Relaxed surfaces of MgB4 (Pnma)

Miller indices refer to the conventional cell with roughly a = 5.5 Å, b = 4.4 Å, c = 7.5 Å. A slab's termination, or an adsorbate's site, needn't be the most stable one. Unless it was free, the lattice is the bulk crystal's, which may come from another functional.

A (100) slab (32 B and 8 Mg atoms), relaxed in RPBE with the first 26 atoms held:
40
Lattice="4.4218 0 0 0 7.4881 0 0 0 24.8252" pbc="T T F"
Mg 1.105 4.656 6.352
B 0.304 6.817 6.427
B 1.907 6.817 6.427
B 1.105 0.778 6.493
B 3.316 6.069 6.839
B 1.105 2.424 6.992
Mg 3.316 1.023 7.459
B 2.472 3.185 7.755
B 4.161 3.185 7.755
B 3.316 4.778 8.058
B 1.105 2.641 8.795
Mg 1.105 6.503 8.843
B 0.257 4.221 9.132
B 1.954 4.221 9.132
B 1.105 1.157 9.638
B 3.316 4.901 9.93
B 2.468 0.477 10.436
B 4.165 0.477 10.436
Mg 3.316 2.716 10.9
B 3.316 6.39 10.86
Mg 1.105 4.772 11.426
B 1.105 1.098 11.465
B 0.257 7.011 11.889
B 1.954 7.011 11.889
B 1.105 2.587 12.396
B 3.316 6.332 12.687
B 2.462 3.285 13.193
B 4.171 3.285 13.193
Mg 3.316 0.994 13.476
B 3.316 4.855 13.533
B 1.105 2.72 14.269
B 0.261 4.314 14.571
B 1.95 4.314 14.571
Mg 1.105 6.477 14.864
B 3.316 5.073 15.334
B 1.105 1.429 15.487
B 3.316 6.719 15.832
B 2.515 0.68 15.897
B 4.118 0.68 15.897
Mg 3.316 2.839 15.968

A (100) slab with C added as an adsorbate (64 B, 1 C and 16 Mg atoms), relaxed in RPBE with the first 52 atoms held:
81
Lattice="4.4218 7.4881 0 -4.4218 7.4881 0 0 0 24.8252" pbc="T T F"
Mg 1.105 4.656 6.352
B -2.515 6.817 6.427
B 0.304 6.817 6.427
B 1.907 6.817 6.427
Mg 1.105 12.144 6.352
B 0.304 14.305 6.427
B -3.316 8.266 6.493
B 1.105 8.266 6.493
B -1.105 6.069 6.839
B 3.316 6.069 6.839
B 1.105 2.424 6.992
B 1.105 9.912 6.992
Mg -1.105 8.511 7.459
Mg 3.316 8.511 7.459
B -0.261 3.185 7.755
B -1.95 10.674 7.755
B -0.261 10.674 7.755
B 2.472 10.674 7.755
B -1.105 4.778 8.058
B -1.105 12.266 8.058
B 1.105 2.641 8.795
Mg -3.316 6.503 8.843
Mg 1.105 6.503 8.843
B 1.105 10.13 8.795
B -2.468 4.221 9.132
B 0.257 4.221 9.132
B 1.954 4.221 9.132
B 0.257 11.709 9.132
B -3.316 8.645 9.638
B 1.105 8.645 9.638
B -1.105 4.901 9.93
B -1.105 12.389 9.93
B -0.257 0.477 10.436
B -1.954 7.965 10.436
B -0.257 7.965 10.436
B 2.468 7.965 10.436
Mg -1.105 2.716 10.9
B -1.105 6.39 10.86
B 3.316 6.39 10.86
Mg -1.105 10.204 10.9
Mg 1.105 4.772 11.426
Mg 1.105 12.261 11.426
B -3.316 8.586 11.465
B 1.105 8.586 11.465
B -2.468 7.011 11.889
B 0.257 7.011 11.889
B 1.954 7.011 11.889
B 0.257 14.499 11.889
B 1.105 2.587 12.396
B 1.105 10.076 12.396
B -1.105 6.332 12.687
B 3.316 6.332 12.687
B -0.246 3.276 13.197
B 2.462 10.733 13.24
B -1.952 10.763 13.207
B -0.246 10.802 13.177
Mg 3.616 8.44 13.517
Mg -1.115 8.497 13.488
B -1.106 12.355 13.547
B -1.085 4.857 13.57
B 1.112 2.702 14.268
B 1.038 10.197 14.271
Mg 1.131 6.523 14.364
B -2.468 4.312 14.597
B 0.295 4.287 14.551
B 1.965 4.289 14.593
B 0.28 11.843 14.551
B -1.051 4.921 15.411
B 0.901 8.789 15.36
B -1.095 12.518 15.361
B -3.39 8.956 15.526
Mg -3.315 6.256 15.721
B 2.362 8.019 15.737
Mg -1.29 2.711 15.95
B 3.235 6.649 15.863
B 4.011 8.12 15.915
B -0.489 8.035 15.965
Mg -0.892 10.355 16.019
C -2.085 8.53 16.255
B -0.887 6.254 16.358
B -1.705 7.371 17.064

A (100) slab with C added as an adsorbate (64 B, 1 C and 16 Mg atoms), relaxed in RPBE with the first 52 atoms held:
81
Lattice="4.4218 7.4881 0 -4.4218 7.4881 0 0 0 24.8252" pbc="T T F"
Mg 1.105 4.656 6.352
B -2.515 6.817 6.427
B 0.304 6.817 6.427
B 1.907 6.817 6.427
Mg 1.105 12.144 6.352
B 0.304 14.305 6.427
B -3.316 8.266 6.493
B 1.105 8.266 6.493
B -1.105 6.069 6.839
B 3.316 6.069 6.839
B 1.105 2.424 6.992
B 1.105 9.912 6.992
Mg -1.105 8.511 7.459
Mg 3.316 8.511 7.459
B -0.261 3.185 7.755
B -1.95 10.674 7.755
B -0.261 10.674 7.755
B 2.472 10.674 7.755
B -1.105 4.778 8.058
B -1.105 12.266 8.058
B 1.105 2.641 8.795
Mg -3.316 6.503 8.843
Mg 1.105 6.503 8.843
B 1.105 10.13 8.795
B -2.468 4.221 9.132
B 0.257 4.221 9.132
B 1.954 4.221 9.132
B 0.257 11.709 9.132
B -3.316 8.645 9.638
B 1.105 8.645 9.638
B -1.105 4.901 9.93
B -1.105 12.389 9.93
B -0.257 0.477 10.436
B -1.954 7.965 10.436
B -0.257 7.965 10.436
B 2.468 7.965 10.436
Mg -1.105 2.716 10.9
B -1.105 6.39 10.86
B 3.316 6.39 10.86
Mg -1.105 10.204 10.9
Mg 1.105 4.772 11.426
Mg 1.105 12.261 11.426
B -3.316 8.586 11.465
B 1.105 8.586 11.465
B -2.468 7.011 11.889
B 0.257 7.011 11.889
B 1.954 7.011 11.889
B 0.257 14.499 11.889
B 1.105 2.587 12.396
B 1.105 10.076 12.396
B -1.105 6.332 12.687
B 3.316 6.332 12.687
B -0.259 3.275 13.209
B -0.252 10.732 13.236
B -1.964 10.773 13.19
B 2.456 10.798 13.178
B -1.102 4.867 13.543
Mg -1.431 8.44 13.521
Mg 3.378 8.493 13.498
B -1.125 12.347 13.579
B 1.109 2.71 14.263
Mg 1.063 6.505 14.318
B 1.173 10.199 14.275
B 0.243 4.283 14.592
B 1.918 4.272 14.567
B -2.495 4.363 14.551
B 0.256 11.815 14.59
B 1.286 8.763 15.345
B -1.121 5.018 15.359
B -1.172 12.365 15.421
B -3.157 8.978 15.51
Mg -3.315 6.269 15.718
B -0.121 7.946 15.708
B -1.003 6.613 15.924
B -1.8 8.068 15.886
Mg -0.891 10.162 15.927
Mg -1.34 2.868 15.963
B 2.678 8.057 16.05
B 3.099 6.228 16.338
B -0.083 0.992 16.365
C 3.828 7.261 16.99

A (100) slab with C added as an adsorbate (64 B, 1 C and 16 Mg atoms), relaxed in RPBE with the first 52 atoms held:
81
Lattice="4.4218 7.4881 0 -4.4218 7.4881 0 0 0 24.8252" pbc="T T F"
Mg 1.105 4.656 6.352
B -2.515 6.817 6.427
B 0.304 6.817 6.427
B 1.907 6.817 6.427
Mg 1.105 12.144 6.352
B 0.304 14.305 6.427
B -3.316 8.266 6.493
B 1.105 8.266 6.493
B -1.105 6.069 6.839
B 3.316 6.069 6.839
B 1.105 2.424 6.992
B 1.105 9.912 6.992
Mg -1.105 8.511 7.459
Mg 3.316 8.511 7.459
B -0.261 3.185 7.755
B -1.95 10.674 7.755
B -0.261 10.674 7.755
B 2.472 10.674 7.755
B -1.105 4.778 8.058
B -1.105 12.266 8.058
B 1.105 2.641 8.795
Mg -3.316 6.503 8.843
Mg 1.105 6.503 8.843
B 1.105 10.13 8.795
B -2.468 4.221 9.132
B 0.257 4.221 9.132
B 1.954 4.221 9.132
B 0.257 11.709 9.132
B -3.316 8.645 9.638
B 1.105 8.645 9.638
B -1.105 4.901 9.93
B -1.105 12.389 9.93
B -0.257 0.477 10.436
B -1.954 7.965 10.436
B -0.257 7.965 10.436
B 2.468 7.965 10.436
Mg -1.105 2.716 10.9
B -1.105 6.39 10.86
B 3.316 6.39 10.86
Mg -1.105 10.204 10.9
Mg 1.105 4.772 11.426
Mg 1.105 12.261 11.426
B -3.316 8.586 11.465
B 1.105 8.586 11.465
B -2.468 7.011 11.889
B 0.257 7.011 11.889
B 1.954 7.011 11.889
B 0.257 14.499 11.889
B 1.105 2.587 12.396
B 1.105 10.076 12.396
B -1.105 6.332 12.687
B 3.316 6.332 12.687
B -0.25 3.282 13.215
B -1.961 10.753 13.195
B -0.249 10.753 13.195
B 2.461 10.769 13.216
B -1.106 4.873 13.54
Mg -1.112 8.413 13.503
B -1.105 12.346 13.545
Mg 3.312 8.474 13.603
B 1.1 2.701 14.269
B 1.11 10.188 14.269
B -2.482 4.321 14.577
B 0.271 4.323 14.575
B 1.949 4.264 14.566
B 0.262 11.752 14.567
B -1.107 5.058 15.333
B -3.286 8.876 15.442
B 1.073 8.876 15.443
Mg -3.467 6.338 15.502
Mg 1.251 6.334 15.514
B -1.105 12.227 15.467
B -1.934 8.013 15.875
B -0.28 8.013 15.875
B -1.107 6.617 15.962
Mg -1.104 10.107 15.952
B -0.321 0.979 16.054
B 2.53 8.471 16.057
Mg -1.099 3.06 16.173
C 3.316 5.747 16.563
B 3.314 7.116 16.748

A (100) slab (64 B and 16 Mg atoms), relaxed in RPBE with the first 52 atoms held:
80
Lattice="4.4218 7.4881 0 -4.4218 7.4881 0 0 0 24.8252" pbc="T T F"
Mg 1.105 4.656 6.352
B -2.515 6.817 6.427
B 0.304 6.817 6.427
B 1.907 6.817 6.427
Mg 1.105 12.144 6.352
B 0.304 14.305 6.427
B -3.316 8.266 6.493
B 1.105 8.266 6.493
B -1.105 6.069 6.839
B 3.316 6.069 6.839
B 1.105 2.424 6.992
B 1.105 9.912 6.992
Mg -1.105 8.511 7.459
Mg 3.316 8.511 7.459
B -0.261 3.185 7.755
B -1.95 10.674 7.755
B -0.261 10.674 7.755
B 2.472 10.674 7.755
B -1.105 4.778 8.058
B -1.105 12.266 8.058
B 1.105 2.641 8.795
Mg -3.316 6.503 8.843
Mg 1.105 6.503 8.843
B 1.105 10.13 8.795
B -2.468 4.221 9.132
B 0.257 4.221 9.132
B 1.954 4.221 9.132
B 0.257 11.709 9.132
B -3.316 8.645 9.638
B 1.105 8.645 9.638
B -1.105 4.901 9.93
B -1.105 12.389 9.93
B -0.257 0.477 10.436
B -1.954 7.965 10.436
B -0.257 7.965 10.436
B 2.468 7.965 10.436
Mg -1.105 2.716 10.9
B -1.105 6.39 10.86
B 3.316 6.39 10.86
Mg -1.105 10.204 10.9
Mg 1.105 4.772 11.426
Mg 1.105 12.261 11.426
B -3.316 8.586 11.465
B 1.105 8.586 11.465
B -2.468 7.011 11.889
B 0.257 7.011 11.889
B 1.954 7.011 11.889
B 0.257 14.499 11.889
B 1.105 2.587 12.396
B 1.105 10.076 12.396
B -1.105 6.332 12.687
B 3.316 6.332 12.687
B -0.247 3.287 13.214
B -1.962 10.775 13.214
B -0.254 10.774 13.2
B 2.469 10.771 13.203
Mg -1.363 8.445 13.506
Mg 3.559 8.448 13.496
B -1.094 4.865 13.562
B -1.115 12.356 13.565
B 1.108 10.233 14.247
B 1.111 2.718 14.291
Mg 1.091 6.525 14.385
B -2.48 4.335 14.558
B 0.263 4.306 14.612
B 1.942 4.308 14.608
B 0.261 11.815 14.564
B 1.065 8.921 15.337
B -1.104 5.011 15.387
B -1.112 12.494 15.392
B -3.344 8.875 15.456
Mg -3.354 6.176 15.688
B -0.245 8.046 15.793
B -0.314 0.571 15.906
Mg -1.189 2.76 15.913
B -1.114 6.64 15.928
B 3.214 6.644 15.928
B 2.388 8.029 15.914
Mg -1.123 10.249 15.928
B -1.947 8.035 16.03

A (210) slab with C added as an adsorbate (64 B, 1 C and 16 Mg atoms), relaxed in RPBE with the first 40 atoms held:
81
Lattice="7.4881 0 0 0 10.4226 0 0 0 22.3014" pbc="T T F"
B 0.371 1.199 6.073
B 6.423 2.256 6.125
B 6.894 3.829 6.098
B 2.405 5.207 6.112
B 3.373 6.41 6.073
B 4.809 7.468 6.125
B 4.338 9.04 6.098
B 1.339 10.419 6.112
Mg 2.643 2.025 6.158
Mg 1.101 7.236 6.158
B 1.032 4.389 6.682
Mg 4.75 4.514 6.685
B 2.713 9.6 6.682
Mg 6.482 9.725 6.685
B 4.253 0.139 6.774
B 4.889 1.727 6.795
B 6.979 5.35 6.774
B 6.343 6.938 6.795
B 0.373 2.714 6.987
B 3.371 7.925 6.987
B 4.217 2.48 8.238
B 7.015 7.691 8.238
B 1.18 3.47 8.296
B 0.516 5.05 8.293
B 2.565 8.682 8.296
B 3.228 10.261 8.293
B 4.808 0.783 8.404
B 6.424 5.994 8.404
Mg 0.985 0.806 8.518
Mg 2.76 6.018 8.518
B 2.651 2.993 9.05
Mg 6.442 3.012 9.052
B 4.226 3.918 9.148
B 1.093 8.204 9.05
Mg 4.79 8.223 9.052
B 7.006 9.129 9.148
B 6.289 0.274 9.213
B 3.237 1.283 9.192
B 4.943 5.485 9.213
B 0.507 6.494 9.192
B 6.978 1.005 10.619
B 2.542 2.008 10.615
B 4.245 6.23 10.594
B 1.198 7.228 10.588
B 3.287 3.576 10.673
Mg 1.082 4.476 10.723
B 4.858 4.527 10.748
B 0.465 8.783 10.654
Mg 2.678 9.664 10.74
B 6.383 9.719 10.737
Mg 4.722 1.383 11.166
Mg 6.496 6.653 11.271
B 1.045 1.497 11.422
B 2.681 6.716 11.402
B 6.343 4.047 11.49
B 4.252 7.671 11.493
B 4.918 9.258 11.518
B 6.922 2.42 11.567
B 3.303 5.021 11.568
B 0.437 10.218 11.565
B 7.226 4.827 12.725
B 4.134 9.983 12.879
B 1.063 0.513 13.01
B 0.493 2.148 13.043
B 2.66 5.759 12.99
B 3.309 7.299 13.039
B 6.49 3.252 13.124
Mg 1.024 8.195 13.093
B 4.804 8.304 13.085
Mg 2.832 3.169 13.234
Mg 6.31 0.313 13.534
B 0.637 3.698 13.676
B 1.135 5.259 13.656
B 7.179 6.312 13.683
B 6.172 7.476 13.664
B 3.173 8.818 13.689
B 2.525 10.33 13.675
Mg 4.896 5.42 13.881
B 3.889 0.717 14.117
C 5.209 3.229 14.085
B 4.634 2.034 14.534

A (210) slab with C added as an adsorbate (64 B, 1 C and 16 Mg atoms), relaxed in RPBE with the first 40 atoms held:
81
Lattice="7.4881 0 0 0 10.4226 0 0 0 22.3014" pbc="T T F"
B 0.371 1.199 6.073
B 6.423 2.256 6.125
B 6.894 3.829 6.098
B 2.405 5.207 6.112
B 3.373 6.41 6.073
B 4.809 7.468 6.125
B 4.338 9.04 6.098
B 1.339 10.419 6.112
Mg 2.643 2.025 6.158
Mg 1.101 7.236 6.158
B 1.032 4.389 6.682
Mg 4.75 4.514 6.685
B 2.713 9.6 6.682
Mg 6.482 9.725 6.685
B 4.253 0.139 6.774
B 4.889 1.727 6.795
B 6.979 5.35 6.774
B 6.343 6.938 6.795
B 0.373 2.714 6.987
B 3.371 7.925 6.987
B 4.217 2.48 8.238
B 7.015 7.691 8.238
B 1.18 3.47 8.296
B 0.516 5.05 8.293
B 2.565 8.682 8.296
B 3.228 10.261 8.293
B 4.808 0.783 8.404
B 6.424 5.994 8.404
Mg 0.985 0.806 8.518
Mg 2.76 6.018 8.518
B 2.651 2.993 9.05
Mg 6.442 3.012 9.052
B 4.226 3.918 9.148
B 1.093 8.204 9.05
Mg 4.79 8.223 9.052
B 7.006 9.129 9.148
B 6.289 0.274 9.213
B 3.237 1.283 9.192
B 4.943 5.485 9.213
B 0.507 6.494 9.192
B 6.98 1.007 10.62
B 2.548 2.002 10.612
B 4.244 6.23 10.595
B 1.196 7.226 10.589
B 3.295 3.566 10.68
Mg 1.095 4.485 10.72
B 4.86 4.528 10.749
B 0.459 8.783 10.661
B 6.375 9.718 10.736
Mg 2.669 9.659 10.758
Mg 4.723 1.349 11.128
Mg 6.496 6.68 11.269
B 1.054 1.492 11.413
B 2.68 6.708 11.398
B 6.345 4.058 11.498
B 4.246 7.673 11.496
B 4.917 9.257 11.531
B 6.938 2.433 11.553
B 3.308 5.014 11.568
B 0.416 10.224 11.575
B 7.242 4.85 12.717
B 4.143 9.973 12.912
B 1.04 0.511 13.014
B 0.55 2.175 13.023
B 2.665 5.759 12.991
B 3.288 7.307 13.024
B 6.558 3.265 13.109
Mg 0.99 8.273 13.124
B 4.798 8.298 13.1
Mg 2.836 3.216 13.312
Mg 6.255 0.647 13.629
B 0.657 3.721 13.67
B 1.143 5.282 13.659
B 7.194 6.33 13.687
B 6.169 7.48 13.667
B 3.151 8.799 13.697
B 2.495 10.296 13.693
Mg 4.891 5.489 13.864
B 3.808 0.765 14.085
B 5.247 3.107 14.162
C 4.507 1.965 14.47

A (210) slab with C added as an adsorbate (64 B, 1 C and 16 Mg atoms, net moment 0.9 μB), relaxed in RPBE with the first 40 atoms held:
81
Lattice="7.4881 0 0 0 10.4226 0 0 0 22.3014" pbc="T T F"
B 0.371 1.199 6.073
B 6.423 2.256 6.125
B 6.894 3.829 6.098
B 2.405 5.207 6.112
B 3.373 6.41 6.073
B 4.809 7.468 6.125
B 4.338 9.04 6.098
B 1.339 10.419 6.112
Mg 2.643 2.025 6.158
Mg 1.101 7.236 6.158
B 1.032 4.389 6.682
Mg 4.75 4.514 6.685
B 2.713 9.6 6.682
Mg 6.482 9.725 6.685
B 4.253 0.139 6.774
B 4.889 1.727 6.795
B 6.979 5.35 6.774
B 6.343 6.938 6.795
B 0.373 2.714 6.987
B 3.371 7.925 6.987
B 4.217 2.48 8.238
B 7.015 7.691 8.238
B 1.18 3.47 8.296
B 0.516 5.05 8.293
B 2.565 8.682 8.296
B 3.228 10.261 8.293
B 4.808 0.783 8.404
B 6.424 5.994 8.404
Mg 0.985 0.806 8.518
Mg 2.76 6.018 8.518
B 2.651 2.993 9.05
Mg 6.442 3.012 9.052
B 4.226 3.918 9.148
B 1.093 8.204 9.05
Mg 4.79 8.223 9.052
B 7.006 9.129 9.148
B 6.289 0.274 9.213
B 3.237 1.283 9.192
B 4.943 5.485 9.213
B 0.507 6.494 9.192
B 6.983 1.03 10.601
B 2.554 2.022 10.592
B 3.253 3.595 10.639
B 4.235 6.235 10.579
B 1.163 7.225 10.605
B 0.471 8.801 10.662
B 6.399 9.734 10.744
B 4.834 4.518 10.755
Mg 2.717 9.678 10.794
Mg 1.046 4.566 10.902
Mg 4.737 1.497 11.33
Mg 6.429 6.617 11.322
B 1.065 1.524 11.388
B 2.664 6.746 11.358
B 6.988 2.488 11.505
B 3.286 5.035 11.536
B 4.252 7.678 11.491
B 4.947 9.253 11.505
B 6.291 4.052 11.568
B 0.468 10.257 11.551
B 2.599 5.779 12.904
B 4.208 10.007 12.856
B 1.137 0.58 12.993
B 0.466 2.174 13.016
B 6.928 4.813 13.05
B 3.233 7.38 12.966
Mg 2.66 2.751 13.094
B 6.412 3.077 13.144
B 4.79 8.32 13.091
Mg 1.017 8.463 13.23
B 2.694 0.057 13.667
Mg 6.367 0.465 13.722
B 0.587 3.702 13.714
B 1.199 5.242 13.717
C 6.099 5.996 13.743
B 6.181 7.488 13.736
B 3.183 8.893 13.666
B 4.133 1.062 13.774
B 4.938 2.425 13.787
Mg 4.407 4.853 13.886
B 0.03 6.46 13.988

A (210) slab (64 B and 16 Mg atoms), relaxed in RPBE with the first 40 atoms held:
80
Lattice="7.4881 0 0 0 10.4226 0 0 0 22.3014" pbc="T T F"
B 0.371 1.199 6.073
B 6.423 2.256 6.125
B 6.894 3.829 6.098
B 2.405 5.207 6.112
B 3.373 6.41 6.073
B 4.809 7.468 6.125
B 4.338 9.04 6.098
B 1.339 10.419 6.112
Mg 2.643 2.025 6.158
Mg 1.101 7.236 6.158
B 1.032 4.389 6.682
Mg 4.75 4.514 6.685
B 2.713 9.6 6.682
Mg 6.482 9.725 6.685
B 4.253 0.139 6.774
B 4.889 1.727 6.795
B 6.979 5.35 6.774
B 6.343 6.938 6.795
B 0.373 2.714 6.987
B 3.371 7.925 6.987
B 4.217 2.48 8.238
B 7.015 7.691 8.238
B 1.18 3.47 8.296
B 0.516 5.05 8.293
B 2.565 8.682 8.296
B 3.228 10.261 8.293
B 4.808 0.783 8.404
B 6.424 5.994 8.404
Mg 0.985 0.806 8.518
Mg 2.76 6.018 8.518
B 2.651 2.993 9.05
Mg 6.442 3.012 9.052
B 4.226 3.918 9.148
B 1.093 8.204 9.05
Mg 4.79 8.223 9.052
B 7.006 9.129 9.148
B 6.289 0.274 9.213
B 3.237 1.283 9.192
B 4.943 5.485 9.213
B 0.507 6.494 9.192
B 6.981 1.01 10.608
B 2.546 2.019 10.589
B 4.251 6.221 10.609
B 1.199 7.231 10.589
B 3.263 3.586 10.654
Mg 1.047 4.492 10.75
B 0.481 8.797 10.654
Mg 2.697 9.705 10.749
B 4.837 4.512 10.751
B 6.395 9.724 10.751
Mg 4.728 1.486 11.284
Mg 6.504 6.696 11.283
B 1.065 1.51 11.397
B 2.68 6.721 11.398
B 6.973 2.455 11.508
B 6.309 4.035 11.506
B 4.26 7.666 11.509
B 4.923 9.246 11.506
B 3.272 5.025 11.564
B 0.473 10.236 11.563
B 7.115 4.791 12.814
B 4.117 10.002 12.813
B 1.145 0.566 13.006
B 0.509 2.154 13.027
B 2.599 5.777 13.007
B 3.235 7.365 13.027
Mg 2.738 2.991 13.116
B 6.457 3.115 13.118
Mg 1.006 8.203 13.116
B 4.775 8.326 13.119
Mg 6.387 0.269 13.642
Mg 4.845 5.48 13.643
B 2.679 0.037 13.676
B 4.114 1.096 13.727
B 5.082 2.298 13.689
B 0.594 3.676 13.703
B 1.065 5.249 13.677
B 7.117 6.306 13.729
B 6.149 7.508 13.689
B 3.149 8.888 13.702
